Relaxed structures from a DFT study of the reaction C2H5* → H* + C2H4(g) (β-hydride elimination; the group's β H atom goes to a surface As atom that is bonded to its site) at two bonded surface atoms (Al-C2H5 and bare As) on otherwise clean AlAs(110)

They can include metastable forms and reference structures, such as a clean host or a free molecule. Learned potentials proposed many of the starting structures, and made any amorphous part.

A slab (Al30As30C2H17, net moment 1 μB), relaxed in r2SCAN+rVV10 with the first 24 atoms held:
79
Lattice="12.0183 0 0 0 11.331 0 0 0 25" pbc="T T F"
H 0 0.912 6
H 4.006 0.912 6
H 8.012 0.912 6
H 2.003 3.366 6.041
H 6.009 3.366 6.041
H 10.015 3.366 6.041
H 0 6.578 6
H 4.006 6.578 6
H 8.012 6.578 6
H 2.003 9.031 6.041
H 6.009 9.031 6.041
H 10.015 9.031 6.041
Al 0 0 7.29
Al 4.006 0 7.29
Al 8.012 0 7.29
As 2.003 4.249 7.29
As 6.009 4.249 7.29
As 10.015 4.249 7.29
Al 0 5.665 7.29
Al 4.006 5.665 7.29
Al 8.012 5.665 7.29
As 2.003 9.915 7.29
As 6.009 9.915 7.29
As 10.015 9.915 7.29
Al 6.008 2.752 9.249
As 0.004 1.35 9.314
As 4.003 1.343 9.319
As 8.014 1.343 9.319
Al 2.005 2.767 9.271
Al 10.017 2.761 9.269
As 0.001 7.011 9.32
As 4.004 7.003 9.331
As 8.011 7.022 9.309
Al 2.006 8.423 9.266
Al 5.998 8.426 9.27
Al 10.02 8.427 9.264
As 2.001 4.16 11.299
As 6.007 4.183 11.251
As 10.018 4.164 11.299
Al 0.007 5.595 11.304
Al 3.991 5.595 11.332
Al 8.021 5.594 11.276
As 2 9.811 11.302
As 6.003 9.814 11.309
As 10.024 9.827 11.29
Al 3.998 11.244 11.292
Al 8.009 11.239 11.288
Al 0.005 11.258 11.288
As 0.008 1.377 13.28
As 3.98 1.361 13.293
As 8.015 1.359 13.29
Al 5.993 2.74 13.251
As 0.01 7.01 13.325
As 8.022 7.069 13.258
Al 2 2.832 13.397
Al 10.016 2.784 13.367
As 4.011 6.961 13.358
Al 2.029 8.435 13.383
Al 5.966 8.44 13.395
Al 10.047 8.464 13.367
Al 8.155 5.247 14.817
Al 4.003 10.842 14.844
Al 8.013 10.834 14.833
Al 0.001 10.864 14.831
Al 0.021 5.149 14.889
As 5.947 4.331 15.111
As 1.972 3.962 15.545
As 10.027 3.972 15.537
Al 3.782 5.619 15.46
As 1.994 9.69 15.505
As 6.011 9.689 15.518
As 10.023 9.685 15.504
C 3.988 6.612 17.139
H 4.915 7.195 17.087
H 3.183 7.352 17.213
H 4.785 4.955 18.329
C 3.99 5.706 18.376
H 3.047 5.163 18.477
H 4.139 6.275 19.297

A slab (Al30As30H13, net moment 1 μB), relaxed in r2SCAN+rVV10 with the first 24 atoms held:
73
Lattice="12.0183 0 0 0 11.331 0 0 0 25" pbc="T T F"
H 0 0.912 6
H 4.006 0.912 6
H 8.012 0.912 6
H 2.003 3.366 6.041
H 6.009 3.366 6.041
H 10.015 3.366 6.041
H 0 6.578 6
H 4.006 6.578 6
H 8.012 6.578 6
H 2.003 9.031 6.041
H 6.009 9.031 6.041
H 10.015 9.031 6.041
Al 0 0 7.29
Al 4.006 0 7.29
Al 8.012 0 7.29
As 2.003 4.249 7.29
As 6.009 4.249 7.29
As 10.015 4.249 7.29
Al 0 5.665 7.29
Al 4.006 5.665 7.29
Al 8.012 5.665 7.29
As 2.003 9.915 7.29
As 6.009 9.915 7.29
As 10.015 9.915 7.29
As -0.001 1.343 9.321
As 4.008 1.345 9.321
As 8.01 1.349 9.315
Al 2.004 2.755 9.255
Al 6.009 2.765 9.271
Al 10.014 2.76 9.269
As 0.001 7.019 9.31
As 4.008 7.007 9.321
As 8.011 7.009 9.32
Al 2.013 8.427 9.269
Al 6.006 8.425 9.266
Al 10.01 8.425 9.262
As 2.006 4.178 11.264
As 6.01 4.157 11.302
As 10.011 4.153 11.306
Al 4.022 5.594 11.314
Al 8.007 5.588 11.3
Al 12.006 5.585 11.273
As 2.009 9.819 11.307
As 6.014 9.821 11.297
As 10.004 9.824 11.288
Al 12.016 11.237 11.29
Al 4.014 11.25 11.297
Al 8.008 11.26 11.292
As 12.011 1.343 13.302
As 4.029 1.362 13.311
As 7.996 1.366 13.296
Al 2.008 2.731 13.251
As 4.012 6.985 13.316
As 8.003 7.009 13.312
As 12.011 7.057 13.253
Al 6.01 2.839 13.407
Al 10.008 2.774 13.379
Al 2.045 8.44 13.384
Al 5.986 8.439 13.367
Al 9.989 8.455 13.36
Al 11.844 5.257 14.819
Al 0.001 10.805 14.832
Al 4.01 10.822 14.847
Al 8.006 10.836 14.832
Al 7.99 5.155 14.878
As 2.037 4.311 15.172
Al 4.209 5.616 15.364
As 9.99 3.973 15.549
As 2.005 9.66 15.523
As 6.013 9.66 15.51
As 10.007 9.662 15.505
As 6.033 3.99 15.56
H 1.854 3.363 16.332
